Relaxed structures: Im-3m Na(110) on C2/m AlWO4(20-1)

3 cells of Na(110) on 1 of AlWO4(20-1), with [1-10] along [010]; the film is strained by +0.4% and −3.5% in the plane and +0.8% along its normal. The learned potential PET-MAD placed the film on the substrate, for up to three pairs of terminations. DFT then relaxed up to 6 Å on each side of the interface, with the rest of the substrate held and the rest of the film rigid, and the same atoms of each slab alone.

The interface (Al14Na12O56W14), relaxed in r2SCAN+rVV10:
96
Lattice="5.7096 0 0 2.8548 6.3002 0 0 0 48" pbc="T T F"
O 5.712 0.028 7.451
O 5.709 6.24 7.701
O 1.408 1.936 8.826
O 4.301 1.933 8.825
O 4.245 4.303 8.82
O 7.173 4.305 8.82
W 4.185 6.264 8.84
W 7.238 6.264 8.843
Al 5.71 3.148 9.026
Al 2.855 3.077 9.187
O 5.709 6.297 10.197
O 2.853 6.253 10.321
O 5.707 3.159 10.798
O 2.856 3.108 10.971
Al 2.854 0.025 12.123
O 1.387 1.226 12.214
O 4.321 1.225 12.215
O 4.31 5.04 12.219
O 7.109 5.04 12.218
W 4.411 3.133 12.285
W 7.009 3.134 12.285
Al 2.854 6.242 12.328
O 2.855 3.146 13.564
O 5.71 3.112 13.753
O 2.855 0.006 14.054
O 2.855 6.273 14.242
Al 2.855 3.166 15.437
O 1.448 1.886 15.546
O 4.261 1.886 15.546
O 4.303 4.386 15.536
O 7.116 4.386 15.536
W 4.407 6.286 15.541
W 7.012 6.286 15.541
Al 5.71 3.106 15.645
O 2.855 6.3 16.839
O 5.71 6.266 17.028
O 2.855 3.16 17.329
O 5.71 3.126 17.518
Al 5.71 0.02 18.712
O 1.448 1.239 18.811
O 4.261 1.239 18.811
W 1.552 3.14 18.816
W 4.157 3.14 18.816
O 4.261 5.04 18.821
O 7.158 5.04 18.821
Al 5.71 6.26 18.92
O 5.71 3.153 20.114
O 2.855 3.119 20.303
O 5.71 0.014 20.604
O 5.71 6.28 20.793
Al 5.71 3.173 21.987
O 1.407 1.893 22.096
O 4.303 1.893 22.096
O 4.261 4.393 22.086
O 7.158 4.393 22.086
W 4.157 6.293 22.091
W 7.262 6.293 22.091
Al 2.855 3.113 22.195
O 2.855 0.006 23.389
O 2.855 6.273 23.578
O 5.71 3.167 23.879
O 2.855 3.133 24.068
Al 2.856 0.032 25.294
W 4.414 3.148 25.35
W 7.006 3.149 25.35
O 1.406 1.248 25.392
O 4.304 1.248 25.391
O 4.303 5.047 25.407
O 7.116 5.046 25.405
Al 2.854 6.268 25.529
O 2.855 3.167 26.68
O 5.71 3.113 26.855
O 2.857 0.026 27.209
O 2.857 6.29 27.427
Al 2.854 3.194 28.465
Al 5.708 3.1 28.616
W 4.456 6.299 28.734
W 6.964 6.298 28.768
O 1.474 1.982 28.932
O 4.237 1.968 28.875
O 4.308 4.319 28.922
O 7.11 4.333 28.865
O 0.024 0.015 30.079
O 5.665 6.282 30.359
Na 1.438 1.636 31.285
Na 4.22 4.665 31.275
Na 4.374 0.014 31.879
Na 4.285 2.211 34.564
Na 7.138 4.094 34.555
Na 1.428 0.003 34.712
Na 4.274 0.002 37.613
Na 1.42 2.102 37.613
Na 4.274 4.202 37.613
Na 1.42 0.006 40.593
Na 4.275 2.106 40.593
Na 7.129 4.206 40.593

The strained slab of Im-3m Na(110) alone (Na12), relaxed in r2SCAN+rVV10:
12
Lattice="5.7096 0 0 2.8548 6.3002 0 0 0 22.4" pbc="T T F"
Na 4.276 0 6.779
Na 1.426 2.095 6.78
Na 4.278 4.194 6.777
Na 4.28 2.099 9.702
Na 7.14 4.197 9.691
Na 4.284 6.293 9.691
Na 1.415 2.097 12.644
Na 4.269 4.197 12.644
Na 7.124 6.297 12.644
Na 1.415 0.001 15.623
Na 4.27 2.101 15.623
Na 7.124 4.201 15.623
